Relaxed structures from a DFT study of Cu on Au's site at the intrinsic stacking fault on (111) in Au (Fm-3m)

They can include metastable forms, forms that only their symmetry keeps from distorting, and reference structures, such as a clean host or a free molecule. Many lattices were held, and may come from another functional. Learned potentials proposed many of the starting structures, and made any amorphous part.

A periodic cell with the fault and a point defect at one site (131 Au and 1 Cu atoms), relaxed in r2SCAN:
132
Lattice="8.7537 -5.054 0 0 10.108 0 0 0 26.2549" pbc="T T T"
Au 5.836 -3.37 2.367
Au 1.459 -0.842 2.369
Au 4.377 -0.842 2.367
Au 7.296 -0.843 2.367
Au 0 1.685 2.369
Au 2.918 1.685 2.369
Au 5.835 1.684 2.367
Au 1.459 4.212 2.367
Au 4.376 4.211 2.367
Au 7.295 4.212 2.367
Au 0 6.739 2.367
Au 2.918 6.739 2.367
Au 7.296 -4.212 4.755
Au 2.918 -1.684 4.755
Au 5.836 -1.685 4.752
Au 1.459 0.842 4.757
Au 4.376 0.842 4.755
Au 7.295 0.842 4.752
Au 0 3.369 4.755
Au 2.917 3.369 4.755
Au 5.836 3.369 4.752
Au 1.459 5.896 4.752
Au 4.377 5.896 4.752
Au 0 8.424 4.755
Au 4.378 -2.527 7.137
Au 7.3 -2.53 7.143
Au 0.003 0.002 7.148
Au 2.915 0.002 7.148
Au 5.836 -0.001 7.137
Au 1.459 2.523 7.148
Au 4.372 2.524 7.143
Au 7.294 2.527 7.137
Au 0 5.055 7.137
Au 2.917 5.055 7.137
Au 5.836 5.053 7.137
Au 1.459 7.587 7.143
Au 5.842 -3.372 9.521
Au 4.381 -0.845 9.517
Au 7.3 -0.847 9.521
Au 5.829 1.682 9.521
Au 1.459 4.216 9.517
Au 4.371 4.207 9.521
Au 7.291 4.209 9.517
Au 0.001 6.746 9.521
Au 2.917 6.746 9.521
Au 1.459 -0.812 9.561
Au 0.026 1.67 9.561
Au 2.892 1.67 9.561
Au 7.348 -4.217 11.902
Au 5.84 -1.687 11.903
Au 2.896 -1.636 11.902
Cu 1.459 0.842 11.895
Au 4.324 0.837 11.902
Au 7.295 0.842 11.901
Au 0.031 3.326 11.902
Au 2.887 3.326 11.902
Au 5.832 3.367 11.903
Au 1.459 5.901 11.903
Au 4.377 5.896 11.901
Au 0.022 8.472 11.902
Au 5.842 -3.372 14.297
Au 1.459 -0.814 14.255
Au 4.38 -0.844 14.303
Au 7.3 -0.846 14.297
Au 0.024 1.671 14.255
Au 2.894 1.671 14.255
Au 5.83 1.682 14.297
Au 1.459 4.215 14.303
Au 4.372 4.208 14.297
Au 7.292 4.21 14.303
Au 0.001 6.745 14.297
Au 2.917 6.745 14.297
Au 7.299 -4.21 16.687
Au 2.914 -1.682 16.687
Au 5.836 -1.685 16.691
Au 1.459 0.842 16.68
Au 4.373 0.844 16.687
Au 7.295 0.842 16.691
Au 0 3.365 16.687
Au 2.918 3.365 16.687
Au 5.835 3.369 16.691
Au 1.459 5.897 16.691
Au 4.377 5.896 16.691
Au 0.004 8.426 16.687
Au 4.377 -2.527 19.076
Au 7.295 -2.527 19.075
Au 0.001 0 19.073
Au 2.917 0 19.073
Au 5.836 0 19.076
Au 1.459 2.526 19.073
Au 4.377 2.527 19.075
Au 7.295 2.527 19.076
Au 0 5.054 19.076
Au 2.918 5.054 19.076
Au 5.836 5.054 19.076
Au 1.459 7.581 19.075
Au 5.836 -3.37 21.462
Au 1.459 -0.842 21.461
Au 4.376 -0.842 21.461
Au 7.295 -0.843 21.462
Au 0 1.685 21.461
Au 2.918 1.685 21.461
Au 5.835 1.684 21.462
Au 1.459 4.211 21.461
Au 4.377 4.211 21.462
Au 7.295 4.212 21.461
Au 0 6.739 21.462
Au 2.918 6.739 21.462
Au 7.295 -4.212 23.848
Au 2.918 -1.685 23.848
Au 5.836 -1.685 23.848
Au 1.459 0.842 23.847
Au 4.377 0.842 23.848
Au 7.295 0.842 23.848
Au 0 3.369 23.848
Au 2.918 3.37 23.848
Au 5.836 3.369 23.848
Au 1.459 5.896 23.848
Au 4.377 5.896 23.848
Au 0 8.423 23.848
Au 4.377 -2.527 26.235
Au 7.295 -2.527 26.235
Au 0.001 0 26.236
Au 2.917 0 26.236
Au 5.836 0 26.235
Au 1.459 2.526 26.236
Au 4.377 2.527 26.235
Au 7.295 2.527 26.235
Au 0 5.054 26.235
Au 2.918 5.054 26.235
Au 5.836 5.054 26.235
Au 1.459 7.581 26.235

A periodic cell with the fault and a point defect at one site (131 Au and 1 Cu atoms), relaxed in r2SCAN:
132
Lattice="8.7537 -5.054 0 0 10.108 0 0 0 26.2549" pbc="T T T"
Au 5.836 -3.369 2.369
Au 1.459 -0.842 2.371
Au 4.377 -0.842 2.371
Au 7.295 -0.842 2.368
Au 0 1.685 2.371
Au 2.918 1.685 2.372
Au 5.835 1.685 2.371
Au 1.459 4.211 2.371
Au 4.377 4.211 2.371
Au 7.295 4.212 2.368
Au 0 6.739 2.369
Au 2.918 6.739 2.368
Au 7.294 -4.212 4.754
Au 2.918 -1.68 4.759
Au 5.837 -1.685 4.754
Au 1.462 0.844 4.762
Au 4.374 0.844 4.762
Au 7.295 0.842 4.754
Au 0.004 3.367 4.759
Au 2.918 3.366 4.762
Au 5.832 3.367 4.759
Au 1.459 5.897 4.754
Au 4.377 5.897 4.754
Au -0.001 8.423 4.754
Au 4.375 -2.52 7.139
Au 7.302 -2.529 7.139
Au 5.838 -0.001 7.133
Au 7.288 2.525 7.139
Au 0.005 5.049 7.139
Au 5.83 5.049 7.139
Au 2.918 5.057 7.133
Au 8.752 5.053 7.133
Au 1.461 7.588 7.139
Au 2.918 0.03 7.175
Au 1.485 2.512 7.175
Au 4.351 2.512 7.175
Au 5.836 -3.369 9.508
Au 1.484 -0.799 9.509
Au 4.352 -0.799 9.509
Au 7.295 -0.843 9.509
Au 0.05 1.685 9.509
Cu 2.918 1.685 9.504
Au 5.786 1.685 9.509
Au 1.484 4.168 9.509
Au 4.352 4.168 9.509
Au 7.294 4.211 9.509
Au 0 6.739 9.508
Au 2.918 6.739 9.509
Au 7.301 -4.209 11.889
Au 5.831 -1.68 11.889
Au 8.752 -1.684 11.897
Au 7.288 0.845 11.889
Au 1.484 0.857 11.853
Au 4.352 0.857 11.853
Au 2.918 3.341 11.853
Au 5.837 3.37 11.897
Au 1.46 5.89 11.889
Au 4.376 5.89 11.889
Au 0.005 8.428 11.889
Au 2.918 8.421 11.897
Au 5.836 -3.369 14.297
Au 1.459 -0.839 14.296
Au 4.377 -0.839 14.296
Au 7.294 -0.842 14.299
Au 0.003 1.683 14.296
Au 2.918 1.685 14.29
Au 5.833 1.683 14.296
Au 1.462 4.21 14.296
Au 4.374 4.21 14.296
Au 7.296 4.212 14.299
Au 0 6.739 14.297
Au 2.918 6.737 14.299
Au 7.295 -4.211 16.694
Au 2.918 -1.685 16.694
Au 5.836 -1.685 16.694
Au 1.46 0.843 16.692
Au 4.376 0.843 16.692
Au 7.295 0.843 16.694
Au 0 3.369 16.694
Au 2.918 3.369 16.692
Au 5.836 3.369 16.694
Au 1.459 5.896 16.694
Au 4.377 5.896 16.694
Au 0 8.423 16.694
Au 4.377 -2.527 19.08
Au 7.295 -2.527 19.08
Au 0 0 19.079
Au 2.918 0 19.079
Au 5.836 0 19.079
Au 1.459 2.527 19.079
Au 4.377 2.527 19.079
Au 7.295 2.527 19.08
Au 0 5.054 19.08
Au 2.918 5.054 19.079
Au 5.836 5.054 19.08
Au 1.459 7.581 19.08
Au 5.836 -3.369 21.466
Au 1.459 -0.842 21.466
Au 4.377 -0.842 21.466
Au 7.295 -0.842 21.466
Au 0 1.684 21.466
Au 2.918 1.685 21.465
Au 5.836 1.684 21.466
Au 1.459 4.212 21.466
Au 4.377 4.212 21.466
Au 7.295 4.212 21.466
Au 0 6.739 21.466
Au 2.918 6.739 21.466
Au 7.295 -4.212 23.852
Au 2.918 -1.684 23.851
Au 5.836 -1.685 23.852
Au 1.459 0.843 23.852
Au 4.376 0.843 23.852
Au 7.295 0.842 23.852
Au 0 3.369 23.851
Au 2.918 3.369 23.852
Au 5.836 3.369 23.851
Au 1.459 5.896 23.852
Au 4.377 5.896 23.852
Au 0 8.423 23.852
Au 4.377 -2.526 26.238
Au 7.295 -2.527 26.238
Au 0 0 26.238
Au 2.918 0 26.24
Au 5.836 0 26.238
Au 1.459 2.527 26.24
Au 4.377 2.527 26.24
Au 7.294 2.527 26.238
Au 0.001 5.054 26.238
Au 2.918 5.054 26.238
Au 5.835 5.054 26.238
Au 1.459 7.582 26.238

A periodic cell with the fault and a point defect at one site (131 Au and 1 Cu atoms), relaxed in r2SCAN:
132
Lattice="8.7537 -5.054 0 0 10.108 0 0 0 26.2549" pbc="T T T"
Au 5.84 -3.372 2.376
Au 1.456 -0.841 2.379
Au 4.377 -0.843 2.371
Au 7.295 -0.842 2.371
Au 0 1.681 2.379
Au 2.914 1.682 2.376
Au 5.835 1.685 2.371
Au 1.459 4.212 2.371
Au 4.376 4.211 2.371
Au 7.298 4.213 2.379
Au 0 6.744 2.376
Au 2.919 6.739 2.371
Au 7.321 -4.227 4.793
Au 2.92 -1.686 4.751
Au 5.841 -1.69 4.757
Au 1.433 0.827 4.793
Au 4.37 0.84 4.757
Au 7.296 0.85 4.757
Au 0 3.372 4.751
Au 2.912 3.364 4.757
Au 5.834 3.368 4.751
Au 1.457 5.904 4.757
Au 4.384 5.894 4.757
Au 0 8.454 4.793
Au 7.32 -2.57 7.127
Au 4.377 -2.527 7.127
Cu 0 0 7.131
Au 2.868 0 7.127
Au 5.836 0 7.127
Au 1.434 2.484 7.127
Au 4.377 2.527 7.127
Au 7.32 2.57 7.127
Au 0 5.054 7.127
Au 2.918 5.054 7.127
Au 5.886 5.054 7.127
Au 1.434 7.624 7.127
Au 5.834 -3.368 9.503
Au 1.433 -0.827 9.462
Au 4.37 -0.84 9.497
Au 7.296 -0.849 9.497
Au 0 1.654 9.462
Au 2.92 1.686 9.503
Au 5.841 1.69 9.497
Au 1.457 4.205 9.497
Au 4.384 4.214 9.497
Au 7.321 4.227 9.462
Au 0 6.736 9.503
Au 2.913 6.744 9.497
Au 7.298 -4.213 11.885
Au 2.915 -1.683 11.887
Au 5.836 -1.684 11.892
Au 1.456 0.841 11.885
Au 4.377 0.842 11.892
Au 7.295 0.842 11.892
Au 0 3.366 11.887
Au 2.918 3.369 11.892
Au 5.839 3.371 11.887
Au 1.459 5.896 11.892
Au 4.377 5.896 11.892
Au 0 8.426 11.885
Au 5.836 -3.37 14.3
Au 1.459 -0.842 14.299
Au 4.377 -0.842 14.301
Au 7.294 -0.843 14.301
Au 0 1.685 14.299
Au 2.917 1.684 14.3
Au 5.836 1.685 14.301
Au 1.459 4.211 14.301
Au 4.377 4.212 14.301
Au 7.295 4.212 14.299
Au 0 6.739 14.3
Au 2.917 6.739 14.301
Au 7.295 -4.212 16.696
Au 2.918 -1.685 16.696
Au 5.836 -1.685 16.697
Au 1.459 0.842 16.696
Au 4.377 0.842 16.697
Au 7.295 0.843 16.697
Au 0 3.369 16.696
Au 2.918 3.369 16.697
Au 5.836 3.369 16.696
Au 1.459 5.897 16.697
Au 4.377 5.896 16.697
Au 0 8.424 16.696
Au 4.377 -2.527 19.083
Au 7.295 -2.527 19.083
Au 0 0 19.082
Au 2.918 0 19.083
Au 5.836 0 19.083
Au 1.459 2.527 19.083
Au 4.377 2.527 19.083
Au 7.295 2.527 19.083
Au 0 5.054 19.083
Au 2.918 5.054 19.083
Au 5.836 5.054 19.083
Au 1.459 7.581 19.083
Au 5.836 -3.369 21.468
Au 1.458 -0.842 21.469
Au 4.377 -0.842 21.469
Au 7.295 -0.842 21.469
Au 0 1.684 21.469
Au 2.918 1.685 21.468
Au 5.836 1.685 21.469
Au 1.459 4.212 21.469
Au 4.377 4.212 21.469
Au 7.295 4.212 21.469
Au 0 6.739 21.468
Au 2.918 6.739 21.469
Au 7.295 -4.212 23.856
Au 2.918 -1.684 23.854
Au 5.836 -1.685 23.855
Au 1.459 0.842 23.856
Au 4.376 0.842 23.855
Au 7.295 0.843 23.855
Au 0 3.369 23.854
Au 2.917 3.369 23.855
Au 5.836 3.37 23.854
Au 1.459 5.897 23.855
Au 4.377 5.896 23.855
Au 0 8.423 23.856
Au 4.377 -2.527 26.24
Au 7.295 -2.527 26.243
Au 0 0 26.244
Au 2.917 0 26.243
Au 5.836 0 26.24
Au 1.459 2.527 26.243
Au 4.377 2.527 26.24
Au 7.295 2.527 26.243
Au 0 5.054 26.24
Au 2.918 5.054 26.24
Au 5.836 5.054 26.243
Au 1.459 7.581 26.243

A periodic cell with the fault and a point defect at one site (131 Au and 1 Cu atoms), relaxed in r2SCAN:
132
Lattice="8.7537 -5.054 0 0 10.108 0 0 0 26.2549" pbc="T T T"
Au 2.918 0.03 0.026
Au 1.485 2.512 0.026
Au 4.351 2.512 0.026
Au 5.836 -3.369 2.362
Au 1.484 -0.799 2.361
Au 4.352 -0.799 2.361
Au 7.295 -0.842 2.362
Au 0.05 1.685 2.361
Cu 2.918 1.685 2.355
Au 5.786 1.685 2.361
Au 1.484 4.168 2.361
Au 4.352 4.168 2.361
Au 7.295 4.212 2.362
Au 0 6.739 2.362
Au 2.918 6.739 2.362
Au 7.302 -4.209 4.732
Au 5.83 -1.68 4.732
Au 8.752 -1.683 4.738
Au 7.288 0.845 4.732
Au 1.486 0.858 4.695
Au 4.35 0.858 4.695
Au 2.918 3.339 4.695
Au 5.838 3.371 4.738
Au 1.461 5.889 4.732
Au 4.375 5.889 4.732
Au 0.006 8.428 4.732
Au 2.918 8.421 4.738
Au 4.377 -2.528 7.117
Au 7.294 -2.526 7.117
Au 0.004 0.003 7.112
Au 2.918 0.003 7.109
Au 5.831 0.003 7.112
Au 1.462 2.525 7.109
Au 4.374 2.525 7.109
Au 7.295 2.528 7.117
Au 2.918 5.049 7.112
Au -0.001 5.054 7.117
Au 5.837 5.054 7.117
Au 1.459 7.58 7.117
Au 5.836 -3.369 9.502
Au 1.459 -0.842 9.499
Au 4.376 -0.842 9.499
Au 7.295 -0.842 9.503
Au 0.001 1.685 9.499
Au 2.918 1.685 9.499
Au 5.835 1.685 9.499
Au 1.459 4.211 9.499
Au 4.377 4.211 9.499
Au 7.295 4.212 9.503
Au 0 6.739 9.502
Au 2.918 6.739 9.503
Au 7.295 -4.211 11.897
Au 2.918 -1.684 11.898
Au 5.835 -1.684 11.897
Au 1.459 0.842 11.896
Au 4.377 0.842 11.896
Au 7.294 0.843 11.897
Au 0 3.369 11.898
Au 2.918 3.369 11.896
Au 5.835 3.369 11.898
Au 1.459 5.896 11.897
Au 4.377 5.896 11.897
Au 0.001 8.424 11.897
Au 5.836 -3.369 14.307
Au 1.459 -0.842 14.308
Au 4.377 -0.842 14.308
Au 7.295 -0.843 14.308
Au 0 1.684 14.308
Au 2.918 1.685 14.306
Au 5.836 1.684 14.308
Au 1.459 4.212 14.308
Au 4.376 4.212 14.308
Au 7.294 4.211 14.308
Au 0 6.739 14.307
Au 2.918 6.739 14.308
Au 7.295 -4.212 16.704
Au 2.918 -1.684 16.704
Au 5.836 -1.685 16.704
Au 1.46 0.843 16.704
Au 4.376 0.843 16.704
Au 7.295 0.842 16.704
Au 0 3.369 16.704
Au 2.918 3.369 16.704
Au 5.836 3.369 16.704
Au 1.459 5.896 16.704
Au 4.377 5.896 16.704
Au 0 8.423 16.704
Au 4.377 -2.526 19.09
Au 7.295 -2.527 19.09
Au 0 0 19.089
Au 2.918 0 19.091
Au 5.836 0 19.089
Au 1.459 2.527 19.091
Au 4.377 2.527 19.091
Au 7.294 2.527 19.09
Au 0.001 5.054 19.09
Au 2.918 5.054 19.089
Au 5.835 5.054 19.09
Au 1.459 7.582 19.09
Au 5.836 -3.369 21.475
Au 1.459 -0.842 21.477
Au 4.377 -0.842 21.477
Au 7.295 -0.842 21.474
Au 0 1.685 21.477
Au 2.918 1.685 21.478
Au 5.835 1.685 21.477
Au 1.459 4.211 21.477
Au 4.377 4.211 21.477
Au 7.295 4.212 21.474
Au 0 6.739 21.475
Au 2.918 6.739 21.474
Au 7.294 -4.212 23.86
Au 2.918 -1.68 23.865
Au 5.837 -1.685 23.86
Au 1.462 0.844 23.868
Au 4.374 0.844 23.868
Au 7.295 0.842 23.86
Au 0.004 3.367 23.865
Au 2.918 3.366 23.868
Au 5.832 3.367 23.865
Au 1.459 5.897 23.86
Au 4.377 5.897 23.86
Au -0.001 8.423 23.86
Au 4.375 -2.52 26.246
Au 7.302 -2.529 26.246
Au 5.838 -0.001 26.24
Au 7.288 2.525 26.246
Au 0.005 5.049 26.246
Au 5.831 5.049 26.246
Au 2.918 5.057 26.24
Au 8.752 5.053 26.24
Au 1.461 7.588 26.246

A periodic cell with the fault and a point defect at one site (131 Au and 1 Cu atoms), relaxed in r2SCAN:
132
Lattice="8.7537 -5.054 0 0 10.108 0 0 0 26.2549" pbc="T T T"
Au 1.433 -0.827 2.313
Au 4.37 -0.84 2.349
Au 7.296 -0.85 2.349
Au 0 1.654 2.313
Au 5.841 1.69 2.349
Au 1.457 4.204 2.349
Au 4.384 4.214 2.349
Au 7.321 4.227 2.313
Au 2.912 6.744 2.349
Au 5.834 -3.368 2.355
Au 2.92 1.686 2.355
Au 0 6.736 2.355
Au 7.298 -4.213 4.726
Au 2.914 -1.682 4.73
Au 5.835 -1.685 4.735
Au 1.456 0.841 4.726
Au 4.377 0.843 4.735
Au 7.295 0.842 4.735
Au 0 3.364 4.73
Au 2.919 3.369 4.735
Au 5.84 3.372 4.73
Au 1.459 5.896 4.735
Au 4.376 5.897 4.735
Au 0 8.427 4.726
Au 4.377 -2.527 7.12
Au 7.295 -2.527 7.117
Au 0 0 7.116
Au 2.917 0 7.117
Au 5.836 0 7.12
Au 1.459 2.527 7.117
Au 4.377 2.527 7.12
Au 7.295 2.527 7.117
Au 0 5.054 7.12
Au 2.918 5.054 7.12
Au 5.836 5.054 7.117
Au 1.459 7.581 7.117
Au 5.836 -3.369 9.505
Au 1.459 -0.842 9.503
Au 4.376 -0.842 9.505
Au 7.295 -0.843 9.505
Au 0 1.685 9.503
Au 2.918 1.685 9.505
Au 5.836 1.685 9.505
Au 1.459 4.211 9.505
Au 4.377 4.212 9.505
Au 7.295 4.212 9.503
Au 0 6.739 9.505
Au 2.917 6.739 9.505
Au 7.295 -4.212 11.9
Au 2.918 -1.685 11.901
Au 5.836 -1.684 11.901
Au 1.459 0.842 11.9
Au 4.377 0.842 11.901
Au 7.295 0.842 11.901
Au 0 3.369 11.901
Au 2.918 3.369 11.901
Au 5.836 3.369 11.901
Au 1.459 5.896 11.901
Au 4.377 5.896 11.901
Au 0 8.424 11.9
Au 5.836 -3.369 14.31
Au 1.459 -0.842 14.311
Au 4.377 -0.842 14.311
Au 7.295 -0.842 14.311
Au 0 1.684 14.311
Au 2.918 1.685 14.31
Au 5.836 1.684 14.311
Au 1.459 4.212 14.311
Au 4.377 4.212 14.311
Au 7.295 4.212 14.311
Au 0 6.739 14.31
Au 2.918 6.738 14.311
Au 7.295 -4.212 16.708
Au 2.918 -1.685 16.707
Au 5.836 -1.685 16.707
Au 1.459 0.842 16.708
Au 4.376 0.842 16.707
Au 7.295 0.843 16.707
Au 0 3.369 16.707
Au 2.917 3.369 16.707
Au 5.836 3.369 16.707
Au 1.459 5.897 16.707
Au 4.377 5.896 16.707
Au 0 8.423 16.708
Au 4.377 -2.527 19.091
Au 7.295 -2.527 19.094
Au 0 0 19.095
Au 2.917 0 19.094
Au 5.836 0 19.092
Au 1.459 2.527 19.094
Au 4.377 2.527 19.091
Au 7.295 2.527 19.094
Au 0 5.054 19.091
Au 2.918 5.054 19.092
Au 5.836 5.054 19.094
Au 1.459 7.581 19.094
Au 5.84 -3.372 21.482
Au 1.456 -0.841 21.485
Au 4.377 -0.843 21.477
Au 7.295 -0.842 21.477
Au 0 1.681 21.485
Au 2.914 1.682 21.482
Au 5.835 1.685 21.477
Au 1.459 4.212 21.477
Au 4.376 4.211 21.477
Au 7.298 4.213 21.485
Au 0 6.744 21.482
Au 2.919 6.738 21.477
Au 7.321 -4.227 23.898
Au 2.92 -1.686 23.856
Au 5.841 -1.69 23.863
Au 1.433 0.827 23.898
Au 4.37 0.84 23.863
Au 7.296 0.85 23.863
Au 0 3.372 23.856
Au 2.912 3.364 23.863
Au 5.834 3.368 23.856
Au 1.457 5.904 23.863
Au 4.384 5.894 23.863
Au 0 8.454 23.898
Au 7.32 -2.57 26.233
Au 4.377 -2.527 26.233
Cu 0 0 26.233
Au 2.868 0 26.233
Au 5.836 0 26.233
Au 1.434 2.484 26.233
Au 4.377 2.527 26.233
Au 7.32 2.57 26.233
Au 0 5.054 26.233
Au 2.918 5.054 26.233
Au 5.886 5.054 26.233
Au 1.434 7.624 26.233
